Relaxed structures from a DFT study of interstitial Pd inside the layer in free-standing monolayer 2H-WSe2

They can include metastable forms and reference structures, such as a clean host or a free molecule. Learned potentials proposed many of the starting structures, and made any amorphous part.

A slab (PdSe72W36, charge +1, net moment 1 μB), relaxed in r2SCAN+rVV10:
109
Lattice="19.7951 0 0 -9.8975 17.143 0 0 0 19" pbc="T T F"
Se -1.675 5.011 7.546
Se 14.845 4.762 7.633
Se 1.672 4.867 7.647
Se 13.175 7.627 7.639
Se -3.33 7.708 7.619
Se 0.019 7.711 7.636
Se -4.959 10.51 7.646
Se -1.647 10.519 7.635
Se 1.654 10.499 7.642
Se 4.796 16.094 7.574
Se 16.598 1.832 7.732
Se 6.578 1.901 7.728
Se 9.887 1.913 7.67
Se 13.209 1.896 7.653
Se -0.022 2.189 7.676
Se 4.948 4.728 7.711
Se 8.238 4.752 7.686
Se 11.538 4.758 7.655
Se 3.327 7.642 7.669
Se 6.607 7.606 7.675
Se 9.889 7.616 7.667
Se 4.959 10.469 7.67
Se 8.258 10.478 7.697
Se 11.533 10.49 7.69
Se -3.294 13.343 7.696
Se -0.009 13.345 7.653
Se 3.266 13.298 7.66
Se 6.565 13.296 7.688
Se 8.159 16.105 7.712
Se -4.882 16.152 7.719
Se -1.648 16.199 7.69
Se 1.609 16.186 7.66
Se -6.586 13.366 7.756
Se 9.934 13.377 7.807
Se 3.254 1.835 7.868
Se -8.311 16.268 8.223
W 9.899 0.01 9.34
W 11.557 2.852 9.321
W 14.865 2.855 9.3
W -1.645 3.304 9.306
W 9.899 5.711 9.332
W 13.202 5.717 9.303
W -3.328 5.817 9.289
W -0.001 5.837 9.319
W -1.657 8.628 9.298
W 1.663 8.621 9.318
W 4.967 8.578 9.339
W 8.247 8.56 9.346
W 11.544 8.563 9.33
W 14.823 8.603 9.299
W -3.289 11.422 9.328
W 0.004 11.443 9.317
W 3.289 11.411 9.33
W -1.628 14.283 9.348
W 1.632 14.276 9.327
W 4.882 14.252 9.346
W 6.306 16.885 9.344
W 3.266 17.118 9.323
W 18.538 0.785 9.374
W 4.954 2.853 9.407
W 8.256 2.855 9.362
W 1.621 3.118 9.42
W 6.597 5.714 9.357
W 3.307 5.754 9.353
W -6.578 11.405 9.355
W 6.585 11.409 9.359
W 9.895 11.411 9.388
W 8.162 14.195 9.407
W -4.889 14.27 9.425
W -3.261 17.131 9.398
W -6.325 16.973 9.549
W -8.151 14.153 9.562
Pd 1.202 0.639 10.205
Se 16.58 1.85 10.894
Se 9.925 1.913 11.01
Se 13.225 1.909 10.974
Se 4.95 4.784 11.037
Se 8.263 4.769 11.014
Se 11.564 4.762 10.98
Se 14.855 4.766 10.958
Se 6.603 7.618 11.017
Se 9.905 7.606 11.002
Se 13.201 7.61 10.977
Se -3.328 7.699 10.965
Se -0.002 7.726 10.982
Se 3.31 7.67 11.002
Se 8.236 10.444 11.03
Se 11.558 10.438 11.022
Se -4.927 10.453 11
Se -1.637 10.491 10.988
Se 1.641 10.494 10.998
Se 4.934 10.463 11.014
Se -3.226 13.282 11.034
Se 0.011 13.324 11.006
Se 3.249 13.293 11.007
Se -1.586 16.181 11.031
Se 1.624 16.183 10.998
Se 3.288 1.902 11.127
Se 6.628 1.914 11.057
Se -1.702 5.04 11.053
Se 1.648 4.966 11.07
Se -6.469 13.187 11.12
Se 6.511 13.279 11.053
Se 9.854 13.283 11.099
Se 4.779 16.105 11.099
Se 8.122 16.114 11.056
Se -0.141 2.349 11.196
Se -4.728 16.101 11.194
Se -7.872 15.832 11.454

A slab (PdSe72W36, charge +1, net moment 3 μB), relaxed in r2SCAN+rVV10:
109
Lattice="19.7951 0 0 -9.8975 17.143 0 0 0 19" pbc="T T F"
Se -1.658 4.981 7.721
Se 4.736 16.079 7.702
Se 6.619 1.915 7.834
Se 9.903 1.918 7.809
Se 13.199 1.9 7.811
Se -0.001 2.13 7.834
Se 4.968 4.773 7.836
Se 8.258 4.773 7.824
Se 11.552 4.77 7.816
Se 14.853 4.766 7.811
Se 1.683 4.888 7.79
Se 6.614 7.625 7.821
Se 9.902 7.628 7.821
Se 13.188 7.629 7.811
Se -3.322 7.685 7.806
Se 0.015 7.694 7.815
Se 3.324 7.653 7.821
Se -4.951 10.489 7.812
Se -1.649 10.494 7.804
Se 1.64 10.482 7.804
Se 4.944 10.464 7.817
Se 8.252 10.481 7.83
Se 11.541 10.488 7.832
Se -6.543 13.316 7.83
Se -3.272 13.318 7.823
Se -0.012 13.324 7.803
Se 3.239 13.279 7.807
Se 6.525 13.283 7.811
Se -4.815 16.144 7.78
Se 8.085 16.098 7.814
Se -1.625 16.188 7.813
Se 1.591 16.175 7.805
Se 16.565 1.843 7.887
Se 3.325 1.895 7.91
Se 9.906 13.368 7.884
Se -8.098 16.119 7.933
W 9.893 0.01 9.48
W 18.409 0.746 9.496
W 4.991 2.878 9.511
W 8.272 2.866 9.49
W 11.555 2.856 9.477
W 14.844 2.855 9.47
W 1.683 3.109 9.52
W -1.642 3.277 9.482
W 6.614 5.731 9.494
W 9.908 5.724 9.485
W 13.207 5.723 9.477
W -3.308 5.79 9.476
W 0.012 5.807 9.489
W 3.318 5.766 9.498
W -1.655 8.612 9.479
W 1.666 8.61 9.485
W 4.968 8.581 9.49
W 8.254 8.576 9.492
W 11.55 8.575 9.488
W 14.828 8.596 9.479
W -6.58 11.421 9.498
W -3.289 11.419 9.485
W -0.004 11.432 9.48
W 3.276 11.4 9.484
W 6.576 11.409 9.494
W 9.892 11.43 9.506
W 4.852 14.24 9.485
W 8.129 14.2 9.507
W -4.885 14.278 9.51
W -1.628 14.281 9.485
W 1.617 14.266 9.479
W 6.217 16.86 9.483
W -6.306 17.016 9.545
W -3.242 17.131 9.499
W 3.234 17.11 9.475
W -8.142 14.186 9.552
Pd 1.065 0.526 9.728
Se 16.552 1.842 11.063
Se 3.337 1.912 11.148
Se 13.203 1.901 11.136
Se 11.559 4.766 11.141
Se 14.854 4.761 11.136
Se -3.322 7.681 11.148
Se 1.596 16.177 11.149
Se 6.639 1.915 11.166
Se 9.916 1.915 11.154
Se -0.041 2.177 11.234
Se 4.973 4.788 11.167
Se 8.267 4.773 11.155
Se 1.678 4.919 11.214
Se -1.67 4.987 11.241
Se 6.614 7.628 11.164
Se 9.906 7.622 11.155
Se 13.195 7.62 11.151
Se 0.008 7.701 11.153
Se 3.321 7.665 11.161
Se -4.939 10.473 11.16
Se -1.645 10.489 11.158
Se 1.636 10.486 11.162
Se 4.936 10.465 11.162
Se 8.243 10.472 11.165
Se 11.548 10.473 11.162
Se -6.503 13.271 11.207
Se -3.25 13.305 11.162
Se -0.006 13.322 11.158
Se 3.233 13.282 11.158
Se 6.506 13.281 11.18
Se 9.882 13.347 11.162
Se 8.061 16.1 11.186
Se -1.604 16.184 11.161
Se -7.965 16.015 11.298
Se -4.759 16.132 11.251
Se 4.728 16.084 11.257

A slab (PdSe72W36, charge +2), relaxed in HSE06:
109
Lattice="19.7233 0 0 -9.8616 17.0809 0 0 0 19" pbc="T T F"
Se 7.672 15.816 7.426
Se 16.466 1.966 7.941
Se 6.426 13.119 7.89
Se 9.936 13.276 7.941
Se 4.714 16.086 7.89
Se 13.105 1.914 7.975
Se 11.483 4.748 8.028
Se -1.624 4.85 8.035
Se 14.783 4.767 8.001
Se 1.666 4.913 8.047
Se -3.291 7.616 8.03
Se 9.854 7.57 8.028
Se 13.142 7.587 8.011
Se -4.911 10.423 8.03
Se -1.637 10.442 8.041
Se 1.623 10.427 8.043
Se 4.889 10.386 8.01
Se 8.21 10.392 7.974
Se 11.52 10.418 8.001
Se -6.474 13.25 8.035
Se 3.197 13.233 7.969
Se -0.02 13.272 8.043
Se -4.773 16.067 8.048
Se 1.578 16.121 8.01
Se 6.535 1.896 8.142
Se 9.829 1.904 8.06
Se 0.033 2.053 8.103
Se 4.91 4.711 8.142
Se 8.192 4.729 8.083
Se -0.002 7.645 8.068
Se 3.298 7.611 8.085
Se 6.564 7.559 8.06
Se -3.242 13.257 8.068
Se -8.066 16.082 8.102
Se -1.62 16.131 8.085
Se 3.179 1.835 8.325
Pd 9.289 16.749 8.906
W 8.089 14.214 9.409
W 6.493 16.979 9.409
W 13.098 0.008 9.635
W 14.779 2.831 9.618
W 6.556 11.339 9.634
W 9.842 11.383 9.618
W 4.861 14.193 9.572
W 9.881 0.003 9.725
W 11.505 2.849 9.688
W -1.658 2.986 9.7
W -3.3 5.719 9.686
W 9.859 5.691 9.711
W 13.141 5.696 9.678
W 8.22 8.539 9.688
W 11.504 8.532 9.678
W 14.776 8.531 9.69
W -1.66 8.57 9.717
W 1.646 8.572 9.739
W 4.943 8.555 9.724
W -6.559 11.363 9.686
W -3.27 11.358 9.717
W -0.002 11.386 9.716
W 3.274 11.383 9.683
W -8.104 14.152 9.7
W -1.615 14.22 9.739
W 1.634 14.224 9.683
W 4.934 2.848 9.844
W 8.218 2.842 9.76
W 6.57 5.695 9.76
W -0.001 5.78 9.758
W 3.296 5.76 9.792
W -4.857 14.19 9.758
W -3.225 17.055 9.792
W 1.604 3.271 9.875
W -6.227 16.834 9.875
W 1.334 0.77 9.967
Se 8.208 16.126 10.996
Se 16.454 1.803 11.198
Se 6.565 13.3 11.203
Se 9.789 13.347 11.197
Se 4.94 16.116 11.203
Se 13.173 1.889 11.318
Se 14.782 4.708 11.318
Se 11.468 10.447 11.318
Se 8.222 10.463 11.318
Se 3.301 13.293 11.324
Se 9.9 1.904 11.391
Se 11.517 4.743 11.357
Se -1.693 4.83 11.391
Se 8.24 4.757 11.406
Se -3.317 7.602 11.364
Se 6.599 7.621 11.391
Se 9.867 7.601 11.357
Se 13.133 7.582 11.352
Se -0.028 7.678 11.408
Se 3.316 7.681 11.421
Se -4.937 10.407 11.364
Se -1.638 10.441 11.393
Se 1.653 10.471 11.385
Se 4.941 10.472 11.354
Se -6.525 13.199 11.391
Se -3.226 13.218 11.408
Se 0.034 13.277 11.385
Se -1.552 16.111 11.421
Se 1.678 16.123 11.354
Se 3.238 1.868 11.484
Se 6.612 1.895 11.461
Se -0.029 2.174 11.531
Se 4.947 4.778 11.461
Se -7.992 15.968 11.532
Se 1.654 5.017 11.574
Se -4.69 16.005 11.574

A slab (PdSe72W36), relaxed in HSE06:
109
Lattice="19.7233 0 0 -9.8616 17.0809 0 0 0 19" pbc="T T F"
Se 7.598 15.774 7.352
Se 13.094 1.906 8.044
Se 16.436 1.971 7.966
Se 14.772 4.775 8.031
Se -3.279 7.627 8.049
Se -4.896 10.427 8.049
Se 8.198 10.387 8.044
Se 11.521 10.405 8.031
Se 6.467 13.147 7.981
Se 9.925 13.249 7.966
Se 4.758 16.108 7.981
Se 9.815 1.898 8.135
Se 0.037 2.085 8.114
Se 11.467 4.739 8.086
Se -1.629 4.843 8.06
Se 1.676 4.836 8.117
Se 0.018 7.633 8.102
Se 3.299 7.596 8.147
Se 6.551 7.551 8.135
Se 9.838 7.561 8.086
Se 13.137 7.584 8.052
Se 1.646 10.437 8.106
Se 4.904 10.397 8.092
Se -1.618 10.452 8.083
Se -6.481 13.248 8.06
Se -3.241 13.279 8.102
Se 0 13.287 8.106
Se 3.229 13.251 8.054
Se -8.037 16.07 8.114
Se -4.835 16.113 8.117
Se -1.633 16.139 8.148
Se 1.595 16.129 8.092
Se 6.526 1.899 8.199
Se 4.908 4.701 8.199
Se 8.177 4.721 8.156
Se 3.22 1.858 8.31
Pd 9.371 16.797 8.422
W 8.18 14.25 9.455
W 6.57 17.041 9.456
W 13.12 0.011 9.715
W 14.776 2.852 9.66
W -1.674 2.951 9.711
W -3.308 5.735 9.702
W 13.137 5.693 9.717
W 11.499 8.53 9.717
W 14.788 8.538 9.712
W -1.648 8.564 9.743
W -6.549 11.348 9.702
W -3.268 11.371 9.743
W 6.57 11.356 9.715
W 9.858 11.371 9.66
W -8.143 14.155 9.711
W 4.9 14.216 9.653
W 9.874 0 9.796
W 8.201 2.836 9.831
W 11.494 2.848 9.753
W 3.286 5.728 9.837
W 6.557 5.683 9.831
W 9.851 5.687 9.772
W 0.009 5.763 9.779
W 8.214 8.53 9.753
W 1.646 8.567 9.788
W 4.937 8.551 9.796
W 0.01 11.393 9.767
W 3.289 11.392 9.758
W -4.866 14.207 9.779
W -1.619 14.222 9.788
W 1.649 14.232 9.758
W -3.257 17.062 9.838
W 4.897 2.827 9.882
W 1.556 3.073 9.882
W -6.422 16.891 9.882
W 0.831 0.479 10.252
Se 8.425 16.251 11.055
Se 16.432 1.818 11.236
Se 9.79 13.321 11.235
Se 6.639 13.358 11.255
Se 5.026 16.151 11.255
Se 13.181 1.907 11.375
Se 11.52 4.748 11.41
Se 14.79 4.727 11.352
Se -1.704 4.828 11.389
Se -3.31 7.606 11.385
Se -0.026 7.649 11.437
Se 9.872 7.602 11.41
Se 13.144 7.589 11.378
Se -4.929 10.411 11.385
Se -1.641 10.439 11.419
Se 11.489 10.445 11.352
Se 1.655 10.466 11.439
Se 4.952 10.476 11.427
Se 8.242 10.461 11.375
Se -6.532 13.191 11.389
Se -3.25 13.233 11.437
Se 0.03 13.28 11.439
Se 3.327 13.308 11.396
Se 1.687 16.131 11.427
Se 3.155 1.821 11.489
Se 6.571 1.881 11.516
Se 9.887 1.901 11.457
Se 4.915 4.749 11.516
Se 8.23 4.751 11.473
Se 1.625 4.913 11.545
Se 3.295 7.648 11.471
Se 6.59 7.612 11.457
Se -4.794 16.031 11.545
Se -1.59 16.109 11.471
Se -0.131 2.23 11.648
Se -7.995 15.851 11.648

A slab (PdSe72W36), relaxed in HSE06:
109
Lattice="19.7233 0 0 -9.8616 17.0809 0 0 0 19" pbc="T T F"
Se 14.796 4.737 7.634
Se -1.665 4.996 7.559
Se 13.131 7.592 7.637
Se -3.316 7.681 7.617
Se 0.019 7.686 7.636
Se -4.939 10.471 7.637
Se -1.642 10.481 7.635
Se 1.647 10.461 7.642
Se 4.782 16.028 7.583
Se 16.552 1.813 7.745
Se 6.546 1.885 7.732
Se 9.85 1.896 7.67
Se 13.166 1.881 7.655
Se -0.011 2.205 7.703
Se 4.923 4.704 7.717
Se 8.204 4.726 7.684
Se 11.498 4.731 7.652
Se 1.666 4.852 7.662
Se 3.314 7.616 7.67
Se 6.578 7.571 7.672
Se 9.853 7.577 7.658
Se 4.941 10.433 7.664
Se 8.221 10.429 7.693
Se 11.498 10.439 7.685
Se 3.257 13.245 7.659
Se -3.289 13.292 7.693
Se -0.011 13.295 7.652
Se 6.568 13.26 7.707
Se 8.147 16.049 7.73
Se -4.879 16.092 7.728
Se -1.65 16.133 7.693
Se 1.604 16.12 7.662
Se -6.582 13.315 7.772
Se 9.897 13.288 7.762
Se 3.227 1.819 7.895
Se -8.337 16.222 8.277
W 9.861 0.001 9.336
W 11.517 2.833 9.316
W 14.816 2.837 9.299
W -1.645 3.291 9.316
W 9.863 5.683 9.323
W 13.157 5.687 9.296
W -3.319 5.802 9.286
W 0 5.83 9.324
W 8.218 8.515 9.334
W 11.5 8.519 9.318
W -4.951 8.575 9.291
W -1.651 8.598 9.293
W 1.656 8.591 9.316
W 4.948 8.552 9.332
W -6.545 11.352 9.345
W -3.281 11.378 9.321
W 0.003 11.402 9.312
W 3.279 11.367 9.325
W -1.627 14.222 9.345
W 1.627 14.216 9.324
W 4.859 14.197 9.342
W 6.299 16.815 9.346
W 3.253 17.05 9.321
W 18.488 0.78 9.384
W 4.937 2.839 9.412
W 8.224 2.837 9.357
W 1.625 3.123 9.446
W 3.297 5.742 9.357
W 6.571 5.687 9.351
W 6.555 11.362 9.351
W 9.859 11.36 9.374
W 8.213 14.123 9.411
W -4.869 14.217 9.421
W -3.253 17.063 9.399
W 11.519 14.083 9.543
W -6.329 16.9 9.557
Pd 1.205 0.673 10.256
Se 16.528 1.833 10.89
Se 14.802 4.746 10.949
Se 9.889 1.899 11
Se 13.179 1.896 10.966
Se 8.233 4.746 11.002
Se 11.522 4.738 10.968
Se 4.935 4.767 11.033
Se -1.7 5.037 11.047
Se 6.579 7.587 11.003
Se 9.869 7.57 10.989
Se 13.154 7.578 10.961
Se -3.319 7.676 10.957
Se -0.004 7.709 10.98
Se 3.302 7.653 10.996
Se -4.912 10.415 10.993
Se 4.918 10.428 11.006
Se 8.203 10.392 11.01
Se 11.52 10.388 11.002
Se -1.634 10.455 10.978
Se 1.636 10.458 10.99
Se -3.222 13.228 11.027
Se 3.24 13.239 11
Se 6.511 13.236 11.029
Se 0.009 13.273 10.998
Se -1.585 16.113 11.023
Se 1.618 16.117 10.99
Se 8.11 16.056 11.049
Se 3.288 1.905 11.136
Se 6.606 1.899 11.053
Se 1.644 4.974 11.077
Se -6.478 13.147 11.088
Se 9.814 13.177 11.112
Se 4.761 16.036 11.089
Se -0.143 2.386 11.202
Se -4.72 16.033 11.187
Se -7.872 15.761 11.441

A slab (PdSe72W36, net moment 2 μB), relaxed in HSE06:
109
Lattice="19.7233 0 0 -9.8616 17.0809 0 0 0 19" pbc="T T F"
Se -1.646 5.007 7.437
Se 4.702 16.003 7.437
Se 13.123 1.892 7.54
Se 16.497 1.863 7.542
Se 0.041 2.151 7.502
Se 14.784 4.77 7.54
Se 8.019 15.971 7.503
Se 9.83 1.904 7.6
Se 8.205 4.744 7.636
Se 1.689 4.83 7.603
Se 11.487 4.755 7.59
Se 3.314 7.604 7.628
Se 6.586 7.585 7.646
Se 9.855 7.602 7.636
Se 13.127 7.616 7.6
Se -3.31 7.678 7.57
Se 0.029 7.678 7.585
Se 1.638 10.441 7.599
Se 4.933 10.409 7.628
Se -4.937 10.467 7.628
Se -1.65 10.47 7.6
Se 3.227 13.217 7.585
Se 6.523 13.204 7.603
Se -0.031 13.275 7.601
Se -1.671 16.123 7.629
Se 1.558 16.108 7.57
Se 6.55 1.894 7.674
Se 4.933 4.716 7.673
Se 8.244 10.45 7.673
Se 11.497 10.461 7.674
Se -3.296 13.29 7.66
Se 3.283 1.786 7.798
Se -6.557 13.295 7.77
Se 9.957 13.344 7.797
Se -4.931 16.112 7.77
Se -8.19 16.116 7.977
W 18.406 0.762 9.078
W -1.598 3.266 9.146
W 6.235 16.833 9.145
W 11.509 2.839 9.233
W 14.795 2.846 9.162
W 13.158 5.694 9.233
W -3.294 5.766 9.204
W -0.003 5.794 9.241
W 4.843 14.187 9.24
W 3.221 17.05 9.204
W 6.63 -0.002 9.346
W 9.845 0 9.262
W 8.224 2.849 9.3
W 1.68 2.998 9.304
W 3.296 5.731 9.308
W 6.579 5.693 9.313
W 9.864 5.692 9.28
W 4.938 8.537 9.302
W 8.221 8.536 9.313
W 11.506 8.534 9.3
W -4.94 8.555 9.262
W -1.642 8.577 9.25
W 1.659 8.572 9.275
W -6.545 11.339 9.346
W -3.271 11.379 9.299
W 0 11.388 9.27
W 3.267 11.358 9.275
W 6.546 11.361 9.308
W 8.106 14.128 9.304
W -1.628 14.224 9.299
W 1.613 14.214 9.25
W 4.941 2.841 9.368
W 9.872 11.381 9.368
W -4.858 14.192 9.406
W -8.076 14.186 9.562
W -6.463 16.98 9.563
Pd -9.256 16.73 10.084
Se 16.54 1.839 10.694
Se 9.895 1.901 10.927
Se 13.186 1.891 10.854
Se -0.044 2.075 10.9
Se 11.532 4.729 10.905
Se 14.817 4.715 10.854
Se -1.666 4.931 10.949
Se -3.296 7.619 10.904
Se 13.163 7.561 10.927
Se 0.002 7.654 10.925
Se -1.624 10.431 10.943
Se 1.633 10.445 10.947
Se 0.016 13.272 10.943
Se 3.234 13.252 10.925
Se 1.616 16.126 10.904
Se 4.759 16.059 10.949
Se 8.043 16.081 10.899
Se 3.274 1.942 11.044
Se 6.616 1.912 11.003
Se 8.239 4.746 10.959
Se 4.935 4.771 10.988
Se 1.624 4.856 10.97
Se 3.287 7.622 10.963
Se 6.579 7.589 10.973
Se 9.87 7.572 10.959
Se -4.887 10.387 10.972
Se 4.904 10.423 10.963
Se 8.197 10.421 10.988
Se 11.514 10.395 11.002
Se -3.196 13.232 11.007
Se 6.469 13.246 10.969
Se 9.816 13.273 11.044
Se -1.578 16.119 10.972
Se -6.419 13.119 11.091
Se -4.709 16.08 11.091
Se -7.655 15.807 11.563

A slab (PdSe72W36), relaxed in HSE06:
109
Lattice="19.7233 0 0 -9.8616 17.0809 0 0 0 19" pbc="T T F"
Se -1.645 5.005 7.426
Se 4.705 16.003 7.427
Se 13.124 1.892 7.531
Se 16.499 1.861 7.526
Se 0.053 2.154 7.487
Se 14.785 4.769 7.53
Se 8.023 15.958 7.487
Se 9.829 1.905 7.595
Se 8.205 4.744 7.631
Se 1.691 4.846 7.584
Se 11.487 4.755 7.583
Se 3.314 7.609 7.619
Se 6.586 7.585 7.639
Se 9.856 7.603 7.631
Se 13.127 7.616 7.595
Se -3.311 7.677 7.562
Se 0.026 7.681 7.576
Se 1.635 10.444 7.59
Se 4.929 10.407 7.62
Se -4.94 10.468 7.626
Se -1.653 10.472 7.594
Se 3.223 13.218 7.576
Se 6.511 13.193 7.585
Se -0.034 13.277 7.594
Se -1.674 16.125 7.627
Se 1.558 16.11 7.563
Se 6.547 1.894 7.672
Se 4.932 4.714 7.669
Se 8.245 10.453 7.669
Se 11.495 10.464 7.672
Se -3.298 13.291 7.657
Se 3.275 1.778 7.806
Se -6.558 13.298 7.774
Se 9.959 13.355 7.805
Se -4.934 16.112 7.774
Se -8.178 16.109 7.967
W 18.422 0.752 9.051
W -1.592 3.256 9.128
W 6.246 16.832 9.129
W 11.512 2.839 9.226
W 14.8 2.843 9.151
W 13.159 5.692 9.226
W -3.292 5.763 9.194
W 0 5.795 9.229
W -1.644 8.577 9.242
W 1.612 14.216 9.243
W 4.843 14.184 9.23
W 3.225 17.05 9.195
W 6.629 0.001 9.346
W 9.847 0.001 9.257
W 8.223 2.849 9.296
W 1.676 3.027 9.292
W 3.293 5.738 9.3
W 6.579 5.694 9.307
W 9.865 5.692 9.274
W 4.937 8.537 9.295
W 8.22 8.536 9.307
W 11.506 8.535 9.295
W -4.939 8.553 9.256
W 1.657 8.575 9.266
W -6.548 11.339 9.345
W -3.271 11.38 9.295
W -0.003 11.389 9.263
W 3.264 11.358 9.266
W 6.539 11.36 9.3
W 8.079 14.117 9.293
W -1.629 14.224 9.295
W 4.938 2.84 9.366
W 9.871 11.384 9.366
W -4.856 14.191 9.407
W -8.069 14.197 9.572
W -6.468 16.969 9.572
Pd -9.254 16.731 10.094
Se 16.55 1.832 10.676
Se 13.192 1.891 10.845
Se 14.821 4.711 10.845
Se 9.897 1.902 10.921
Se -0.026 2.066 10.88
Se 11.534 4.728 10.898
Se -1.663 4.921 10.935
Se -3.294 7.614 10.896
Se 13.164 7.559 10.921
Se 0 7.654 10.915
Se -1.624 10.43 10.937
Se 1.631 10.446 10.939
Se 0.017 13.273 10.937
Se 3.233 13.254 10.915
Se 1.621 16.127 10.896
Se 4.768 16.06 10.935
Se 8.06 16.07 10.881
Se 3.263 1.945 11.038
Se 6.615 1.915 11.001
Se 8.239 4.747 10.953
Se 4.932 4.774 10.981
Se 1.625 4.871 10.967
Se 3.285 7.627 10.956
Se 6.578 7.59 10.967
Se 9.87 7.572 10.953
Se -4.887 10.384 10.968
Se 4.899 10.422 10.956
Se 8.193 10.423 10.981
Se 11.511 10.395 11.001
Se -3.193 13.23 11.006
Se 6.456 13.238 10.967
Se 9.809 13.281 11.038
Se -1.575 16.121 10.968
Se -6.414 13.115 11.093
Se -4.703 16.077 11.093
Se -7.649 15.803 11.574

A slab (PdSe72W36, charge -1, net moment 1 μB), relaxed in r2SCAN+rVV10:
109
Lattice="19.7951 0 0 -9.8975 17.143 0 0 0 19" pbc="T T F"
Se 14.853 4.758 7.639
Se -1.666 5.007 7.562
Se 13.181 7.623 7.646
Se -3.323 7.709 7.624
Se 0.022 7.715 7.646
Se -4.954 10.51 7.647
Se -1.646 10.522 7.641
Se 1.654 10.504 7.648
Se 4.805 16.095 7.581
Se 16.6 1.831 7.741
Se 6.566 1.893 7.745
Se 9.884 1.907 7.678
Se 13.214 1.893 7.658
Se 0.003 2.198 7.704
Se 4.936 4.729 7.729
Se 8.231 4.746 7.694
Se 11.54 4.753 7.662
Se 1.676 4.88 7.666
Se 6.601 7.603 7.683
Se 9.889 7.61 7.67
Se 3.325 7.652 7.676
Se 4.958 10.476 7.67
Se 8.252 10.472 7.699
Se 11.541 10.482 7.695
Se -3.299 13.345 7.701
Se -0.009 13.347 7.657
Se 3.272 13.299 7.663
Se 6.586 13.308 7.703
Se 8.184 16.109 7.726
Se -4.912 16.157 7.741
Se -1.658 16.195 7.698
Se 1.611 16.183 7.665
Se 9.937 13.341 7.772
Se -6.594 13.359 7.769
Se 3.251 1.829 7.9
Se -8.322 16.236 8.17
W 9.898 0.003 9.344
W 11.56 2.846 9.325
W 14.872 2.849 9.304
W -1.644 3.291 9.319
W 9.898 5.707 9.335
W 13.207 5.711 9.307
W -3.323 5.822 9.295
W 0.001 5.848 9.332
W -4.964 8.605 9.304
W -1.654 8.633 9.304
W 1.666 8.63 9.326
W 4.963 8.59 9.344
W 8.248 8.554 9.346
W 11.545 8.555 9.331
W -3.289 11.422 9.332
W 0.005 11.448 9.321
W 3.291 11.414 9.333
W 1.635 14.272 9.33
W 4.882 14.256 9.347
W 6.326 16.884 9.348
W 3.269 17.113 9.326
W 18.572 0.771 9.387
W 8.254 2.849 9.368
W 4.95 2.855 9.432
W 1.643 3.137 9.448
W 6.594 5.713 9.364
W 3.301 5.782 9.369
W -6.565 11.399 9.357
W 6.577 11.41 9.359
W 9.892 11.407 9.384
W 8.226 14.182 9.411
W -4.887 14.27 9.43
W -1.627 14.279 9.354
W -3.266 17.115 9.411
W 11.583 14.144 9.535
W -6.368 16.972 9.579
Pd 1.173 0.656 10.235
Se 16.587 1.843 10.897
Se 9.925 1.908 11.012
Se 13.23 1.904 10.977
Se 4.948 4.795 11.05
Se 8.26 4.765 11.017
Se 11.566 4.757 10.98
Se 14.862 4.762 10.961
Se 6.602 7.621 11.017
Se 9.905 7.603 11.003
Se 13.204 7.608 10.977
Se -3.324 7.701 10.97
Se -0.002 7.736 10.99
Se 3.312 7.69 11.014
Se 8.232 10.44 11.024
Se 11.561 10.434 11.016
Se -4.925 10.455 11.006
Se -1.637 10.497 10.991
Se 1.642 10.503 11.003
Se 4.936 10.474 11.018
Se -3.231 13.282 11.037
Se 0.013 13.326 11.01
Se 3.257 13.296 11.008
Se 6.533 13.289 11.041
Se -1.589 16.174 11.037
Se 1.628 16.18 10.999
Se 3.305 1.922 11.136
Se 6.629 1.906 11.067
Se -1.701 5.041 11.057
Se 1.651 4.991 11.091
Se -6.497 13.203 11.102
Se 9.86 13.248 11.108
Se 4.787 16.104 11.097
Se 8.144 16.11 11.06
Se -0.127 2.376 11.213
Se -4.739 16.093 11.199
Se -7.923 15.83 11.438
